Relaxed structures: MgBr2 on ZrNCl

In the stack, the two sheets are strained by up to about 3% to share a cell.

The stack (Br24Cl26Mg12N26Zr26), relaxed in r2SCAN+rVV10:
114
Lattice="13.1233 0 0 6.5617 11.3652 0 0 0 26.5714" pbc="T T F"
Cl 2.02 0.58 7.028
Cl 11.611 1.456 7.028
Cl 8.079 2.33 7.029
Cl 4.544 3.202 7.029
Cl 14.134 4.078 7.029
Cl 10.602 4.949 7.029
Cl 7.066 5.827 7.029
Cl 16.659 6.703 7.03
Cl 13.124 7.575 7.031
Cl 9.591 8.449 7.029
Cl 6.056 9.325 7.028
Cl 15.648 10.199 7.029
Cl 12.113 11.073 7.029
Zr 0 -0.001 8.815
Zr 9.59 0.872 8.819
Zr 6.059 1.748 8.82
Zr 2.524 2.623 8.819
Zr 12.114 3.495 8.82
Zr 8.582 4.369 8.82
Zr 5.049 5.243 8.82
Zr 14.639 6.119 8.822
Zr 11.107 6.991 8.821
Zr 7.574 7.866 8.817
Zr 17.161 8.739 8.818
Zr 13.628 9.615 8.821
Zr 10.099 10.491 8.818
N 7.57 0.289 9.266
N 4.039 1.167 9.265
N 13.629 2.039 9.263
N 10.096 2.911 9.266
N 6.564 3.787 9.265
N 3.03 4.663 9.266
N 12.62 5.535 9.267
N 9.089 6.407 9.264
N 5.554 7.283 9.264
N 15.142 8.158 9.267
N 11.611 9.032 9.266
N 8.078 9.907 9.26
N 17.665 10.78 9.262
N 9.587 0.871 10.971
N 6.058 1.749 10.973
N 2.524 2.625 10.971
N 12.113 3.495 10.972
N 8.583 4.368 10.973
N 5.051 5.242 10.973
N 14.638 6.118 10.976
N 11.108 6.992 10.974
N 7.576 7.864 10.967
N 17.161 8.738 10.969
N 13.629 9.616 10.975
N 10.098 10.493 10.968
N 6.561 11.364 10.965
Zr 7.571 0.29 11.419
Zr 4.038 1.166 11.415
Zr 13.628 2.038 11.413
Zr 10.095 2.911 11.418
Zr 6.564 3.786 11.419
Zr 3.03 4.662 11.419
Zr 12.619 5.535 11.421
Zr 9.088 6.409 11.415
Zr 5.555 7.283 11.413
Zr 15.143 8.158 11.42
Zr 11.61 9.034 11.417
Zr 8.078 9.907 11.407
Zr 17.666 10.779 11.411
Cl 2.007 0.589 13.187
Cl 11.601 1.442 13.195
Cl 8.076 2.328 13.215
Cl 4.541 3.207 13.212
Cl 14.121 4.078 13.21
Cl 10.602 4.952 13.211
Cl 7.081 5.827 13.204
Cl 16.666 6.695 13.208
Cl 13.126 7.578 13.214
Cl 9.599 8.464 13.193
Cl 6.065 9.317 13.18
Cl 15.65 10.184 13.206
Cl 12.11 11.082 13.207
Br 9.061 0.188 16.545
Br 5.777 2.061 16.537
Br 2.507 3.953 16.539
Br 9.059 3.957 16.532
Br 5.764 5.86 16.546
Br 12.34 5.856 16.536
Br 15.61 7.759 16.543
Br 12.339 9.628 16.54
Br 2.507 0.165 16.571
Br 12.353 2.072 16.562
Br 9.041 7.739 16.56
Br 5.777 9.652 16.576
Mg 6.856 0.168 18.043
Mg 6.879 3.969 18.042
Mg 13.441 3.973 18.046
Mg 10.137 5.849 18.044
Mg 3.575 5.852 18.044
Mg 0.313 0.176 18.078
Mg 3.59 2.068 18.079
Mg 10.148 2.07 18.077
Mg 6.867 7.748 18.081
Mg 13.429 7.751 18.074
Mg 10.154 9.651 18.053
Mg 16.714 9.657 18.054
Br 4.688 0.169 19.584
Br 11.243 0.175 19.589
Br 1.403 2.073 19.586
Br 7.957 2.068 19.574
Br 4.687 3.964 19.575
Br 11.244 3.969 19.576
Br 7.962 5.848 19.583
Br 14.526 5.854 19.579
Br 4.674 7.746 19.58
Br 11.24 7.746 19.576
Br 7.967 9.643 19.59
Br 14.524 9.649 19.577
